Relaxed surfaces of Rb3Cu3As2 (R-3m)

Miller indices refer to the conventional cell with roughly a = 5.8 Å, c = 20.9 Å. A slab's termination, or an adsorbate's site, needn't be the most stable one. Unless it was free, the lattice is the bulk crystal's, which may come from another functional.

A (0001) slab (8 As, 12 Cu and 12 Rb atoms), relaxed in r2SCAN+rVV10:
32
Lattice="5.9441 0 0 0 10.2954 0 0 0 29.6729" pbc="T T F"
Rb 0 10.256 8.581
Rb 2.972 2.038 9.349
Rb 0 6.619 9.379
As 2.972 8.723 9.705
As 0 3.321 9.907
Cu 1.478 4.285 11.421
Cu 4.466 4.285 11.421
Cu 2.972 7.042 11.35
Cu 1.568 9.415 11.447
Cu 4.376 9.415 11.447
Cu 0 1.642 11.495
As 2.972 5.269 12.895
As 0 10.189 13.01
Rb 2.972 1.744 13.193
Rb 0 6.842 13.259
Rb 0 3.426 14.83
Rb 2.972 8.585 14.843
Rb 2.972 5.169 16.414
Rb 0 10.267 16.48
As 2.972 1.822 16.662
As 0 6.742 16.778
Cu 2.972 0.074 18.178
Cu 1.404 2.596 18.226
Cu 4.54 2.596 18.226
Cu 0 4.969 18.323
Cu 1.494 7.727 18.252
Cu 4.45 7.727 18.252
As 2.972 8.69 19.766
As 0 3.288 19.967
Rb 2.972 5.392 20.294
Rb 0 9.973 20.324
Rb 2.972 1.756 21.092

A (0001) slab (12 As, 18 Cu and 18 Rb atoms), relaxed in r2SCAN+rVV10 with the first 18 atoms held:
48
Lattice="5.9441 0 0 0 10.2954 0 0 0 36.5594" pbc="T T F"
Rb 0 3.432 14.836
Rb 2.972 8.58 14.836
Rb 0 0 16.436
Rb 2.972 5.148 16.436
As 2.972 1.716 16.704
As 0 6.864 16.704
Cu 2.972 0 18.28
Cu 1.486 2.574 18.28
Cu 4.458 2.574 18.28
Cu 0 5.148 18.28
Cu 1.486 7.722 18.28
Cu 4.458 7.722 18.28
As 0 3.432 19.855
As 2.972 8.58 19.855
Rb 0 0 20.123
Rb 2.972 5.148 20.123
Rb 2.972 1.716 21.723
Rb 0 6.864 21.723
Rb 0 10.259 8.575
Rb 2.972 2.039 9.346
Rb 0 6.619 9.37
As 2.972 8.719 9.699
As 0 3.324 9.901
Cu 2.972 7.04 11.348
Cu 1.477 4.28 11.42
Cu 4.467 4.28 11.42
Cu 1.57 9.417 11.439
Cu 4.374 9.417 11.439
Cu 0 1.645 11.488
As 2.972 5.266 12.894
As 0 10.191 13
Rb 2.972 1.739 13.201
Rb 0 6.845 13.238
Rb 0 3.451 23.321
Rb 2.972 8.556 23.359
As 0 0.104 23.56
As 2.972 5.03 23.665
Cu 1.57 0.878 25.121
Cu 4.374 0.878 25.121
Cu 1.477 6.015 25.14
Cu 4.467 6.015 25.14
Cu 0 8.65 25.071
Cu 2.972 3.256 25.211
As 0 6.971 26.659
As 2.972 1.576 26.86
Rb 0 3.676 27.189
Rb 2.972 8.256 27.213
Rb 0 0.037 27.985
